Relaxed point defects in K2Ni3S4 (Fmmm)

Each is one defect in a periodic cell, named by the atoms that it adds and removes. Nearby atoms may have rearranged, and its site needn't be the most stable one. Unless it was free, the lattice is the bulk crystal's, which may come from another functional.

One S vacancy (K12Ni18S23, charge -1, atomic moments summing to 0.9 μB), relaxed in r2SCAN:
53
Lattice="0 9.8472 0 -8.7158 0 -6.5637 -8.7158 0 6.5637" pbc="T T T"
S -8.714 8.479 -5.056
K -8.715 4.93 -4.536
K -14.538 0.029 -2.084
K -2.892 0.031 -2.083
K -11.62 4.89 -2.106
K -5.809 4.891 -2.104
K -8.714 9.771 -2.018
S -14.452 3.381 -1.529
S -2.98 3.382 -1.528
S -11.652 1.624 -1.429
S -5.778 1.626 -1.427
S -8.715 3.203 -1.442
S -8.714 6.539 -1.431
S -14.586 6.611 -1.372
S -2.845 6.612 -1.371
S -11.648 8.166 -1.409
S -5.782 8.168 -1.408
Ni -16.014 2.468 -0.23
Ni -1.417 2.469 -0.23
Ni -10.189 2.428 0.011
Ni -7.241 2.429 0.012
Ni -13.143 2.456 -0.02
Ni -4.287 2.457 -0.018
Ni -14.601 4.919 0.018
Ni -8.715 4.873 -0.002
Ni -2.829 4.92 0.02
Ni -10.176 7.349 0.019
Ni -7.254 7.35 0.02
Ni -11.648 9.828 0.022
Ni -5.782 9.83 0.023
Ni -13.102 7.373 0.052
Ni -4.327 7.374 0.052
Ni -16.005 7.475 0.072
Ni -1.425 7.476 0.072
S -11.682 1.651 1.449
S -14.716 3.178 1.404
S -8.716 3.228 1.445
S -2.713 3.179 1.406
S -8.714 6.52 1.446
S -5.748 1.653 1.451
S -14.57 6.559 1.506
S -2.86 6.561 1.507
S -11.616 8.177 1.475
S -5.813 8.179 1.476
K -14.541 0.021 2.073
K -2.887 0.022 2.073
K -11.699 4.878 2.072
K -5.732 4.88 2.072
K -8.715 9.819 2.111
K -8.716 4.962 4.471
S -8.716 1.612 4.982
S -8.715 8.207 5.157
Ni -8.715 0.111 6.448

One Ni vacancy (K12Ni17S24, charge -2), relaxed in r2SCAN:
53
Lattice="0 9.8472 0 -8.7158 0 -6.5637 -8.7158 0 6.5637" pbc="T T T"
S -8.979 1.408 -5.058
S -8.772 8.028 -5.121
K -8.551 4.544 -4.657
K -8.744 0.012 -2.137
K -5.787 4.911 -2.134
K -11.55 5.01 -2.121
K -2.981 9.759 -2.123
K -14.693 0.376 -1.909
S -5.858 1.605 -1.455
S -8.672 3.315 -1.457
S -14.262 3.514 -1.512
S -2.971 6.492 -1.453
S -8.708 6.587 -1.451
S -11.559 8.276 -1.452
S -11.565 1.707 -1.442
S -2.968 3.216 -1.445
S -14.47 6.738 -1.447
S -5.821 8.182 -1.45
Ni -11.57 0.07 -0.001
Ni -1.568 2.331 -0.005
Ni -4.416 2.416 -0.002
Ni -10.114 2.506 -0.001
Ni -7.265 2.46 -0.002
Ni -12.963 2.587 0.002
Ni -2.958 4.85 -0.003
Ni -8.686 4.951 -0.003
Ni -14.415 5.091 0.002
Ni -1.498 7.238 -0.003
Ni -4.393 7.338 -0.002
Ni -15.979 7.384 -0.002
Ni -10.134 7.43 -0.001
Ni -7.264 7.384 -0.002
Ni -13.03 7.529 -0.001
Ni -0.115 9.675 -0.006
Ni -5.844 9.816 -0.001
S -11.561 1.705 1.442
S -2.964 3.214 1.438
S -2.968 6.491 1.449
S -8.708 6.584 1.447
S -14.471 6.741 1.448
S -5.819 8.18 1.447
S -11.557 8.275 1.45
S -5.857 1.606 1.454
S -8.67 3.316 1.452
S -14.258 3.516 1.518
K -14.693 0.375 1.906
K -8.741 0.009 2.132
K -5.783 4.909 2.135
K -11.548 5.009 2.122
K -2.979 9.758 2.117
K -8.55 4.545 4.654
S -8.982 1.407 5.047
S -8.772 8.025 5.112

One Ni vacancy (K12Ni17S24, charge -1, atomic moments summing to 0.9 μB), relaxed in r2SCAN:
53
Lattice="0 9.8472 0 -8.7158 0 -6.5637 -8.7158 0 6.5637" pbc="T T T"
S -8.968 1.408 -5.067
S -8.761 8.038 -5.115
K -8.577 4.576 -4.614
K -8.737 0.009 -2.121
K -5.796 4.913 -2.118
K -11.533 5.014 -2.131
K -3.002 9.754 -2.133
K -14.665 0.343 -1.952
S -5.854 1.607 -1.452
S -8.677 3.312 -1.453
S -14.273 3.512 -1.502
S -2.949 6.49 -1.451
S -14.482 6.728 -1.453
S -11.573 1.711 -1.443
S -2.96 3.211 -1.448
S -8.717 6.594 -1.448
S -5.813 8.175 -1.448
S -11.581 8.278 -1.448
Ni -11.593 0.076 0
Ni -4.407 2.417 -0.002
Ni -1.54 2.355 -0.005
Ni -10.123 2.504 -0.001
Ni -7.265 2.46 -0.002
Ni -12.989 2.565 0.002
Ni -2.933 4.844 -0.003
Ni -8.69 4.954 -0.002
Ni -14.459 5.084 0.002
Ni -1.472 7.238 -0.005
Ni -4.38 7.331 -0.002
Ni -15.979 7.385 -0.002
Ni -10.147 7.437 -0.001
Ni -7.264 7.384 -0.002
Ni -13.055 7.529 0.001
Ni -0.074 9.681 -0.006
Ni -5.841 9.813 -0.001
S -11.569 1.71 1.445
S -2.955 3.21 1.441
S -8.675 3.313 1.449
S -2.946 6.49 1.445
S -8.715 6.592 1.445
S -5.811 8.173 1.445
S -11.579 8.277 1.447
S -5.853 1.608 1.45
S -14.266 3.516 1.508
S -14.484 6.731 1.454
K -14.665 0.344 1.95
K -8.734 0.006 2.115
K -5.792 4.911 2.119
K -11.527 5.015 2.131
K -2.996 9.754 2.126
K -8.577 4.577 4.609
S -8.974 1.406 5.056
S -8.759 8.036 5.106

One interstitial S atom (K12Ni18S25, charge -2), relaxed in r2SCAN:
55
Lattice="0 9.8472 0 -8.7158 0 -6.5637 -8.7158 0 6.5637" pbc="T T T"
S -8.721 1.532 -5.122
S -8.651 8.082 -5.138
K -8.758 4.826 -4.503
K -11.153 9.621 -3.966
K -11.673 4.886 -2.139
K -14.517 9.785 -2.129
K -8.608 0.13 -1.994
K -5.798 5.076 -2.029
S -14.568 3.183 -1.465
S -2.939 3.204 -1.45
S -8.88 3.437 -1.457
S -14.521 6.437 -1.475
S -2.856 6.46 -1.512
S -8.672 6.709 -1.451
S -5.84 8.343 -1.475
S -11.632 1.59 -1.45
S -6.013 1.87 -1.435
S -11.684 8.109 -1.429
S -3.399 0.036 -0.017
Ni -5.784 0.149 0.004
Ni -1.547 2.264 -0.005
Ni -16.002 2.361 -0.012
Ni -13.099 2.392 -0.011
Ni -10.27 2.52 0.002
Ni -7.445 2.648 0.011
Ni -4.461 2.561 0.009
Ni -14.549 4.805 -0.006
Ni -2.901 4.853 -0.011
Ni -8.771 5.073 0.002
Ni -15.934 7.265 -0.012
Ni -13.102 7.268 -0.009
Ni -1.433 7.27 -0.013
Ni -10.181 7.406 0.003
Ni -7.223 7.51 0.006
Ni -4.152 7.744 -0.004
Ni -17.394 9.733 -0.015
Ni -11.648 9.784 -0.006
S -11.646 1.587 1.442
S -14.568 3.172 1.445
S -11.698 8.112 1.416
S -6.006 1.863 1.463
S -2.926 3.223 1.456
S -8.893 3.441 1.466
S -14.527 6.44 1.461
S -2.857 6.466 1.481
S -8.671 6.702 1.461
S -5.825 8.337 1.471
K -8.608 0.132 1.983
K -5.793 5.071 2.027
K -11.688 4.888 2.128
K -14.524 9.782 2.128
K -11.133 9.6 3.95
K -8.754 4.83 4.491
S -8.727 1.542 5.102
S -8.646 8.085 5.106

One interstitial S atom (K12Ni18S25, charge -1, atomic moments summing to 2.6 μB), loosely relaxed in r2SCAN:
55
Lattice="0 9.8472 0 -8.7158 0 -6.5637 -8.7158 0 6.5637" pbc="T T T"
S -8.693 1.61 -5.122
S -8.661 8.152 -5.131
K -8.744 4.886 -4.49
K -11.152 9.714 -3.953
K -11.651 4.891 -2.139
K -14.538 9.796 -2.148
K -8.623 0.073 -2.013
K -5.784 5.03 -2.041
S -5.908 1.762 -1.451
S -14.528 3.217 -1.461
S -8.79 3.327 -1.459
S -14.549 6.476 -1.468
S -2.822 6.515 -1.508
S -8.799 6.589 -1.459
S -6.016 8.254 -1.502
S -11.629 1.633 -1.432
S -2.891 3.262 -1.444
S -11.714 8.137 -1.422
Ni -5.804 0.061 -0.001
Ni -15.965 2.413 -0.007
Ni -13.088 2.424 -0.005
Ni -4.351 2.411 0
Ni -1.435 2.433 -0.005
Ni -10.205 2.478 -0.003
Ni -7.332 2.551 -0.001
Ni -14.539 4.848 -0.007
Ni -2.916 4.915 -0.004
Ni -8.79 4.959 -0.003
Ni -15.959 7.317 -0.008
Ni -13.136 7.305 -0.007
Ni -1.412 7.346 -0.006
Ni -10.243 7.366 -0.004
Ni -7.374 7.409 -0.003
Ni -4.223 7.699 -0.003
Ni -17.389 9.805 -0.006
Ni -11.66 9.812 -0.004
S -3.431 9.843 0.003
S -11.632 1.633 1.425
S -5.908 1.76 1.45
S -14.528 3.216 1.447
S -2.887 3.263 1.438
S -11.716 8.136 1.411
S -8.792 3.327 1.454
S -14.55 6.476 1.454
S -2.821 6.516 1.5
S -8.8 6.588 1.453
S -6.018 8.252 1.496
K -8.628 0.07 2.009
K -5.782 5.029 2.034
K -11.653 4.891 2.13
K -14.541 9.796 2.138
K -11.166 9.712 3.947
K -8.745 4.887 4.48
S -8.696 1.612 5.111
S -8.663 8.154 5.117

One interstitial K atom (K13Ni18S24, charge +1), loosely relaxed in r2SCAN:
55
Lattice="0 9.8472 0 -8.7158 0 -6.5637 -8.7158 0 6.5637" pbc="T T T"
S -8.754 1.843 -5.126
S -8.87 8.424 -5.107
K -8.746 5.03 -4.491
K -2.862 0.051 -2.131
K -5.841 4.847 -2.131
K -8.767 9.723 -2.076
K -14.559 0.203 -2.009
K -11.419 4.533 -1.883
S -2.809 6.639 -1.635
S -5.856 8.106 -1.558
S -5.803 1.583 -1.514
S -2.951 3.262 -1.545
S -11.665 1.512 -1.373
S -8.721 3.115 -1.441
S -14.437 3.405 -1.356
S -8.781 6.433 -1.442
S -11.625 8.116 -1.292
S -14.738 6.638 -1.142
Ni -2.886 4.969 -0.191
Ni -4.307 7.369 -0.174
Ni -1.369 7.548 -0.191
Ni -4.372 2.438 -0.085
Ni -7.27 7.259 -0.081
Ni -5.802 9.758 -0.123
Ni -10.167 2.312 0.033
Ni -7.262 2.311 -0.041
Ni -15.953 2.593 0.045
Ni -1.477 2.593 -0.048
Ni -8.715 4.774 -0.003
Ni -13.057 2.439 0.079
Ni -10.16 7.26 0.074
Ni -11.626 9.759 0.116
Ni -14.542 4.971 0.188
Ni -13.121 7.371 0.17
Ni -16.063 7.55 0.189
S -2.692 6.634 1.141
S -5.805 8.116 1.283
S -5.764 1.51 1.366
S -8.706 3.113 1.432
S -2.994 3.403 1.351
S -8.649 6.433 1.436
S -11.624 1.584 1.508
S -14.478 3.263 1.54
S -14.62 6.641 1.632
S -11.571 8.107 1.552
K -6.01 4.532 1.879
K -2.871 0.203 2.005
K -14.567 0.051 2.125
K -11.586 4.847 2.127
K -8.662 9.722 2.071
K -4.359 6.61 3.282
K -8.685 5.032 4.49
S -8.675 1.844 5.123
S -8.563 8.424 5.104
Ni -8.715 0.204 6.562

One interstitial Ni atom (K12Ni19S24, charge +2), relaxed in r2SCAN:
55
Lattice="0 9.8472 0 -8.7158 0 -6.5637 -8.7158 0 6.5637" pbc="T T T"
S -8.666 1.673 -5.132
S -8.611 8.206 -5.136
K -8.653 4.932 -4.475
K -2.923 0.015 -2.081
K -14.622 0.151 -2.08
K -11.524 4.739 -2.102
K -5.785 4.88 -2.072
K -8.652 9.801 -2.098
S -14.546 6.619 -1.685
S -11.604 8.101 -1.677
S -11.624 1.622 -1.522
S -14.53 3.268 -1.523
S -8.665 3.21 -1.439
S -8.609 6.527 -1.431
S -5.783 1.538 -1.339
S -2.938 3.344 -1.337
S -2.943 6.601 -1.278
S -5.769 8.139 -1.282
Ni -13.061 7.324 -0.174
Ni -11.686 9.774 -0.151
Ni -13.072 2.455 -0.08
Ni -14.432 4.953 -0.142
Ni -10.198 7.27 -0.109
Ni -15.953 7.445 -0.11
Ni -0.013 0.013 0
Ni -10.177 2.402 -0.05
Ni -7.255 2.395 0.042
Ni -15.973 2.487 -0.047
Ni -1.462 2.485 0.044
Ni -8.726 4.869 -0.006
Ni -4.355 2.426 0.075
Ni -2.969 4.957 0.147
Ni -7.234 7.287 0.108
Ni -1.484 7.464 0.104
Ni -5.713 9.777 0.137
Ni -4.339 7.409 0.171
S -11.653 1.541 1.332
S -14.5 3.344 1.333
S -14.489 6.59 1.278
S -11.661 8.129 1.275
S -8.762 3.207 1.431
S -8.816 6.522 1.43
S -5.811 1.615 1.519
S -2.908 3.261 1.516
S -2.88 6.629 1.674
S -5.825 8.113 1.682
K -14.5 0.005 2.06
K -2.806 0.148 2.095
K -5.902 4.735 2.08
K -11.636 4.87 2.073
K -8.782 9.798 2.087
Ni -4.382 7.365 3.277
K -8.783 4.934 4.475
S -8.765 1.676 5.129
S -8.818 8.209 5.128

One interstitial Ni atom (K12Ni19S24, charge +1, atomic moments summing to 1 μB), relaxed in r2SCAN:
55
Lattice="0 9.8472 0 -8.7158 0 -6.5637 -8.7158 0 6.5637" pbc="T T T"
S -8.667 1.681 -5.126
S -8.621 8.218 -5.132
K -8.644 4.944 -4.477
K -2.926 0.007 -2.06
K -14.618 0.136 -2.08
K -11.529 4.748 -2.079
K -5.784 4.886 -2.06
K -8.645 9.788 -2.091
S -14.544 6.608 -1.649
S -11.604 8.119 -1.648
S -11.618 1.619 -1.519
S -14.526 3.263 -1.52
S -5.779 1.554 -1.35
S -8.667 3.204 -1.442
S -2.936 3.334 -1.352
S -8.623 6.514 -1.435
S -2.932 6.594 -1.3
S -5.781 8.142 -1.301
Ni -13.072 2.441 -0.077
Ni -14.483 4.944 -0.129
Ni -10.179 7.299 -0.094
Ni -15.966 7.431 -0.094
Ni -13.074 7.362 -0.147
Ni -11.661 9.783 -0.131
Ni -10.168 2.388 -0.045
Ni -7.26 2.391 0.04
Ni -15.976 2.494 -0.045
Ni -1.454 2.496 0.041
Ni -8.714 4.857 -0.003
Ni -4.358 2.444 0.072
Ni -2.947 4.948 0.126
Ni -7.25 7.3 0.09
Ni -4.355 7.37 0.143
Ni -1.462 7.431 0.09
Ni -5.766 9.786 0.123
S -11.65 1.55 1.347
S -14.494 3.33 1.345
S -14.498 6.588 1.296
S -11.649 8.138 1.296
S -8.761 3.203 1.436
S -8.806 6.512 1.431
S -5.81 1.621 1.514
S -2.903 3.265 1.514
S -2.885 6.61 1.644
S -5.827 8.123 1.643
K -14.499 0 2.055
K -2.811 0.136 2.076
K -5.904 4.746 2.075
K -11.641 4.877 2.055
K -8.782 9.786 2.085
Ni -4.368 7.368 3.276
K -8.784 4.946 4.474
S -8.763 1.681 5.123
S -8.806 8.22 5.127
Ni -8.714 0.026 6.562

S in place of one K atom (K11Ni18S25, charge +1), relaxed in r2SCAN:
54
Lattice="0 9.8472 0 -8.7158 0 -6.5637 -8.7158 0 6.5637" pbc="T T T"
S -8.727 1.668 -5.205
S -8.701 8.166 -5.193
K -8.713 4.926 -4.576
K -11.336 9.805 -4.342
K -6.162 9.825 -4.257
K -5.793 4.919 -2.162
K -11.629 4.975 -2.206
K -14.5 9.844 -2.093
K -2.923 9.808 -2.089
S -8.735 3.359 -1.557
S -5.854 1.617 -1.491
S -11.697 1.727 -1.548
S -2.979 3.23 -1.487
S -14.52 3.301 -1.486
S -2.906 6.536 -1.478
S -14.454 6.597 -1.471
S -8.687 6.568 -1.489
S -5.778 8.145 -1.461
S -11.58 8.193 -1.498
S -9.003 0.39 -0.521
Ni -11.333 0.053 -0.119
Ni -7.469 2.218 -0.116
Ni -10.098 2.332 -0.135
Ni -1.492 2.44 -0.059
Ni -15.976 2.47 -0.055
Ni -8.726 4.904 -0.061
Ni -10.105 7.441 -0.065
Ni -5.846 9.814 -0.054
Ni -4.449 2.428 -0.041
Ni -13.057 2.464 -0.05
Ni -14.479 4.943 -0.034
Ni -2.934 4.878 -0.04
Ni -1.441 7.346 -0.042
Ni -15.934 7.381 -0.039
Ni -7.264 7.398 -0.041
Ni -4.34 7.358 -0.021
Ni -13.012 7.458 -0.034
S -5.909 1.616 1.383
S -11.62 1.682 1.375
S -2.96 3.215 1.392
S -14.524 3.274 1.396
S -8.76 3.276 1.382
S -2.882 6.529 1.409
S -14.463 6.603 1.406
S -8.707 6.555 1.4
S -5.79 8.181 1.411
S -11.552 8.267 1.383
K -5.802 4.913 2.049
K -11.63 4.971 2.086
K -8.617 9.716 2.397
K -8.724 4.918 4.467
S -8.724 1.665 5.077
S -8.696 8.148 5.098
Ni -8.711 9.838 6.504

S in place of one K atom (K11Ni18S25, charge -1), loosely relaxed in r2SCAN:
54
Lattice="0 9.8472 0 -8.7158 0 -6.5637 -8.7158 0 6.5637" pbc="T T T"
S -8.717 8.321 -5.471
S -8.724 1.734 -5.277
K -8.721 5.036 -4.453
K -11.41 0.102 -4.239
K -6.02 0.105 -4.249
S -8.711 8.398 -3.47
K -14.487 0.05 -2.096
K -2.962 0.051 -2.089
K -11.547 4.922 -2.041
K -5.898 4.923 -2.033
S -14.461 3.33 -1.491
S -2.993 3.334 -1.483
S -14.441 6.602 -1.514
S -3.001 6.604 -1.506
S -11.625 1.657 -1.352
S -5.828 1.658 -1.345
S -8.727 3.237 -1.293
S -11.571 8.187 -1.344
S -5.865 8.189 -1.335
S -8.719 6.446 -1.227
Ni -15.95 7.435 -0.15
Ni -15.988 2.559 -0.109
Ni -1.464 2.56 -0.104
Ni -1.489 7.436 -0.146
Ni -13.103 2.488 0.026
Ni -4.349 2.49 0.034
Ni -14.523 4.975 -0.047
Ni -2.922 4.978 -0.037
Ni -13.078 7.405 0.019
Ni -4.361 7.407 0.029
Ni -5.791 0 0.082
Ni -10.198 2.437 0.116
Ni -7.257 2.439 0.119
Ni -10.179 7.348 0.129
Ni -7.262 7.348 0.133
Ni -11.656 9.845 0.075
Ni -8.726 4.848 0.191
S -14.595 3.34 1.409
S -2.856 3.34 1.418
S -14.621 6.631 1.385
S -2.814 6.635 1.395
S -11.717 1.65 1.519
S -5.739 1.654 1.525
S -11.672 8.197 1.521
S -5.771 8.198 1.528
S -8.73 3.175 1.601
S -8.722 6.544 1.597
K -8.726 9.816 1.967
K -11.675 4.917 2.096
K -5.777 4.918 2.097
K -8.729 4.997 4.455
S -8.722 8.274 4.946
S -8.73 1.808 4.966
Ni -8.723 0.145 6.37

S in place of one K atom (K11Ni18S25, charge -3), relaxed in r2SCAN:
54
Lattice="0 9.8472 0 -8.7158 0 -6.5637 -8.7158 0 6.5637" pbc="T T T"
S -8.719 1.643 -5.238
S -8.719 8.171 -5.243
K -8.718 4.906 -4.491
K -11.373 9.838 -4.257
K -6.057 9.837 -4.259
S -8.711 9.836 -2.682
K -11.574 4.93 -2.071
K -5.858 4.93 -2.071
K -14.515 9.839 -2.074
K -2.918 9.839 -2.074
S -14.458 3.285 -1.508
S -2.977 3.285 -1.51
S -14.447 6.545 -1.508
S -2.989 6.545 -1.51
S -11.618 1.658 -1.373
S -5.814 1.656 -1.371
S -8.715 3.279 -1.381
S -8.717 6.584 -1.377
S -11.618 8.198 -1.371
S -5.815 8.199 -1.37
Ni -15.976 2.455 -0.102
Ni -1.46 2.455 -0.104
Ni -15.971 7.362 -0.1
Ni -1.465 7.361 -0.101
Ni -11.656 0.003 0.048
Ni -13.092 2.468 0.017
Ni -4.34 2.468 0.018
Ni -14.535 4.915 -0.037
Ni -8.716 4.928 0.048
Ni -2.899 4.915 -0.038
Ni -13.091 7.382 0.017
Ni -4.344 7.382 0.017
Ni -5.776 0.003 0.051
Ni -10.181 2.483 0.052
Ni -7.25 2.483 0.052
Ni -10.184 7.372 0.055
Ni -7.249 7.371 0.056
S -14.601 3.282 1.43
S -2.83 3.284 1.429
S -14.588 6.548 1.432
S -2.846 6.547 1.432
S -11.654 1.658 1.494
S -5.778 1.659 1.495
S -8.716 3.262 1.516
S -8.717 6.59 1.517
S -11.658 8.196 1.496
S -5.775 8.196 1.498
K -8.716 0.002 1.899
K -11.662 4.926 2.077
K -5.77 4.925 2.077
K -8.719 4.908 4.473
S -8.718 1.642 5.022
S -8.719 8.175 5.026
Ni -8.72 9.832 6.479

S in place of one Ni atom (K12Ni17S25, charge -2), loosely relaxed in r2SCAN:
54
Lattice="0 9.8472 0 -8.7158 0 -6.5637 -8.7158 0 6.5637" pbc="T T T"
S -7.109 2.591 -5.167
S -8.782 7.969 -5.161
S -9.332 1.236 -5.104
K -8.933 4.851 -4.467
K -5.85 4.863 -2.252
K -8.714 0.049 -2.226
K -11.499 5.103 -2.151
K -3.036 9.717 -2.133
K -14.818 0.574 -1.586
S -14.081 3.607 -1.634
S -5.883 1.601 -1.501
S -11.442 1.677 -1.521
S -3.074 3.248 -1.501
S -8.656 3.339 -1.497
S -3.018 6.497 -1.495
S -8.722 6.597 -1.512
S -14.447 6.874 -1.531
S -5.838 8.183 -1.52
S -11.523 8.295 -1.487
Ni -12.766 2.669 -0.109
Ni -14.249 5.202 -0.123
Ni -4.437 7.34 -0.055
Ni -15.977 7.376 -0.052
Ni -7.278 7.39 -0.073
Ni -0.251 9.58 -0.052
Ni -5.878 9.813 -0.053
Ni -11.516 0.082 -0.043
Ni -1.754 2.279 -0.049
Ni -4.489 2.426 -0.034
Ni -10.055 2.513 -0.038
Ni -7.271 2.469 -0.038
Ni -3.035 4.863 -0.044
Ni -8.675 4.971 -0.047
Ni -1.535 7.202 -0.047
Ni -10.113 7.45 -0.043
Ni -13.001 7.582 -0.048
S -5.904 1.581 1.424
S -11.503 1.712 1.4
S -3.061 3.242 1.412
S -8.644 3.35 1.426
S -13.954 3.678 1.361
S -3.027 6.508 1.414
S -8.688 6.607 1.395
S -14.446 6.755 1.388
S -5.867 8.176 1.385
S -11.525 8.292 1.423
K -5.843 4.957 2.096
K -14.465 9.832 2.094
K -8.709 9.846 2.13
K -11.345 5.06 2.192
K -3.226 9.724 2.198
S -9.144 1.335 5.014
K -8.423 4.358 4.99
S -8.796 7.936 5.06

S in place of one Ni atom (K12Ni17S25, charge -1, atomic moments summing to 0.9 μB), loosely relaxed in r2SCAN:
54
Lattice="0 9.8472 0 -8.7158 0 -6.5637 -8.7158 0 6.5637" pbc="T T T"
S -7.132 2.588 -5.26
S -9.328 1.205 -5.143
S -8.785 7.974 -5.147
K -8.912 4.881 -4.434
K -8.708 0.046 -2.195
K -5.856 4.879 -2.22
K -3.057 9.696 -2.156
K -11.488 5.107 -2.145
K -14.783 0.581 -1.657
S -14.079 3.626 -1.63
S -5.87 1.609 -1.492
S -11.461 1.686 -1.511
S -3.054 3.247 -1.498
S -8.659 3.336 -1.49
S -3.007 6.489 -1.482
S -8.724 6.603 -1.504
S -14.457 6.872 -1.519
S -5.832 8.181 -1.512
S -11.536 8.295 -1.478
Ni -1.737 2.267 -0.051
Ni -12.789 2.675 -0.096
Ni -14.292 5.201 -0.111
Ni -15.981 7.409 -0.052
Ni -7.277 7.393 -0.068
Ni -0.186 9.573 -0.061
Ni -5.866 9.815 -0.051
Ni -11.524 0.087 -0.039
Ni -4.457 2.415 -0.027
Ni -10.069 2.521 -0.032
Ni -7.265 2.472 -0.035
Ni -3.026 4.855 -0.035
Ni -8.678 4.973 -0.043
Ni -1.524 7.195 -0.036
Ni -4.43 7.336 -0.048
Ni -10.12 7.451 -0.04
Ni -13.012 7.574 -0.04
S -5.89 1.587 1.421
S -11.513 1.718 1.404
S -3.039 3.235 1.42
S -8.648 3.347 1.425
S -13.998 3.669 1.368
S -3.019 6.502 1.416
S -8.692 6.61 1.396
S -14.462 6.765 1.396
S -5.861 8.176 1.387
S -11.535 8.291 1.421
K -14.436 0.008 2.106
K -5.851 4.958 2.093
K -8.707 9.84 2.096
K -11.348 5.063 2.181
K -3.253 9.708 2.222
K -8.437 4.355 4.941
S -9.154 1.304 4.998
S -8.803 7.928 5.057

K in place of one S atom (K13Ni18S23, charge +1), relaxed in r2SCAN:
54
Lattice="0 9.8472 0 -8.7158 0 -6.5637 -8.7158 0 6.5637" pbc="T T T"
S -8.714 8.631 -5.161
K -8.714 5.387 -4.5
K -8.71 1.882 -4.083
K -11.62 4.897 -2.113
K -5.805 4.897 -2.111
K -14.491 9.841 -2.136
K -2.936 9.84 -2.135
K -8.713 9.58 -1.731
S -14.463 3.352 -1.551
S -2.964 3.35 -1.55
S -11.639 1.615 -1.437
S -5.787 1.616 -1.435
S -8.713 3.21 -1.379
S -8.713 6.487 -1.408
S -14.595 6.604 -1.411
S -2.833 6.603 -1.41
S -11.636 8.137 -1.425
S -5.79 8.137 -1.424
Ni -16.054 2.478 -0.359
Ni -1.371 2.478 -0.359
Ni -13.156 2.438 -0.049
Ni -10.198 2.408 0.03
Ni -7.229 2.408 0.03
Ni -4.269 2.437 -0.046
Ni -14.625 4.913 -0.033
Ni -8.713 4.856 0.046
Ni -2.802 4.912 -0.031
Ni -10.185 7.306 0.023
Ni -7.241 7.306 0.023
Ni -13.108 7.356 0.01
Ni -4.319 7.356 0.012
Ni -16.003 7.531 -0.004
Ni -1.424 7.53 -0.004
Ni -11.649 9.806 0.004
Ni -5.777 9.806 0.006
S -14.788 3.154 1.334
S -2.635 3.152 1.335
S -11.711 1.631 1.432
S -5.716 1.631 1.433
S -14.595 6.567 1.439
S -2.831 6.567 1.441
S -11.626 8.147 1.447
S -5.8 8.148 1.448
S -8.713 3.195 1.47
S -8.713 6.518 1.457
K -11.694 4.867 2.041
K -5.733 4.867 2.04
K -14.394 9.737 2.088
K -3.032 9.737 2.089
K -8.713 9.772 2.077
K -8.715 5.022 4.395
S -8.713 1.705 4.831
S -8.715 8.229 5.064
Ni -8.713 0.183 6.264

K in place of one S atom (K13Ni18S23, charge -1), relaxed in r2SCAN:
54
Lattice="0 9.8472 0 -8.7158 0 -6.5637 -8.7158 0 6.5637" pbc="T T T"
S -8.715 8.683 -5.034
K -8.715 5.403 -4.508
K -8.714 1.907 -4.112
K -14.52 0.032 -2.089
K -2.911 0.034 -2.089
K -11.614 4.895 -2.076
K -5.816 4.897 -2.074
K -8.715 9.558 -1.732
S -14.423 3.416 -1.579
S -3.008 3.418 -1.578
S -11.631 1.595 -1.449
S -5.8 1.6 -1.448
S -8.717 3.227 -1.4
S -8.713 6.472 -1.403
S -14.616 6.626 -1.367
S -2.814 6.627 -1.364
S -11.65 8.131 -1.399
S -5.779 8.134 -1.398
Ni -16.015 2.497 -0.368
Ni -1.415 2.499 -0.367
Ni -13.161 2.441 -0.064
Ni -4.27 2.443 -0.061
Ni -10.178 2.391 0.031
Ni -7.255 2.393 0.031
Ni -14.616 4.921 -0.001
Ni -2.814 4.922 0.001
Ni -11.647 9.809 0.019
Ni -5.783 9.813 0.02
Ni -8.715 4.847 0.062
Ni -10.168 7.307 0.051
Ni -7.261 7.31 0.052
Ni -13.124 7.363 0.052
Ni -4.307 7.365 0.054
Ni -16.022 7.551 0.057
Ni -1.407 7.552 0.059
S -14.782 3.143 1.344
S -2.647 3.144 1.347
S -11.718 1.638 1.438
S -5.713 1.641 1.439
S -8.717 3.191 1.489
S -8.714 6.489 1.504
S -14.584 6.556 1.508
S -2.847 6.559 1.51
S -11.626 8.163 1.482
S -5.804 8.167 1.482
K -11.699 4.867 2.038
K -5.734 4.87 2.037
K -14.404 9.743 2.086
K -3.026 9.745 2.087
K -8.716 9.771 2.101
K -8.716 5.017 4.456
S -8.716 1.668 4.847
S -8.716 8.267 5.127
Ni -8.716 0.208 6.333

K in place of one Ni atom (K13Ni17S24, charge -1), loosely relaxed in r2SCAN:
54
Lattice="0 9.8472 0 -8.7158 0 -6.5637 -8.7158 0 6.5637" pbc="T T T"
S -8.77 8.026 -5.115
S -9.224 1.321 -4.972
K -8.672 4.814 -4.477
K -8.751 0.008 -2.11
K -14.542 0.065 -2.123
K -5.783 4.919 -2.111
K -11.428 5.073 -2.149
K -3.095 9.706 -2.139
S -14.011 3.62 -1.597
S -5.876 1.596 -1.455
S -8.652 3.332 -1.457
S -2.969 6.512 -1.456
S -11.566 8.262 -1.453
S -11.5 1.677 -1.445
S -3.03 3.253 -1.446
S -8.702 6.602 -1.449
S -14.48 6.749 -1.449
S -5.831 8.176 -1.45
Ni -11.554 0.055 0.001
Ni -1.695 2.316 -0.002
K -15.924 2.372 -0.006
Ni -4.455 2.43 0.001
Ni -10.071 2.498 0.001
Ni -7.264 2.464 0.002
Ni -12.824 2.623 0
Ni -2.978 4.874 -0.001
Ni -8.671 4.964 0.001
Ni -14.31 5.128 0
Ni -1.498 7.242 -0.003
Ni -4.397 7.344 -0.001
Ni -15.982 7.391 0
Ni -10.135 7.432 0.002
Ni -7.267 7.39 0.001
Ni -13.035 7.532 0.002
Ni -0.232 9.646 -0.003
Ni -5.859 9.812 0.002
S -11.5 1.676 1.447
S -3.026 3.253 1.445
S -5.874 1.597 1.46
S -8.652 3.333 1.457
S -2.966 6.513 1.452
S -8.701 6.6 1.451
S -14.482 6.748 1.452
S -5.827 8.173 1.451
S -11.564 8.263 1.456
S -14.021 3.614 1.593
K -8.75 0.009 2.11
K -14.55 0.071 2.121
K -5.78 4.919 2.11
K -11.435 5.069 2.146
K -3.086 9.706 2.135
K -8.676 4.819 4.472
S -9.232 1.319 4.967
S -8.768 8.026 5.11
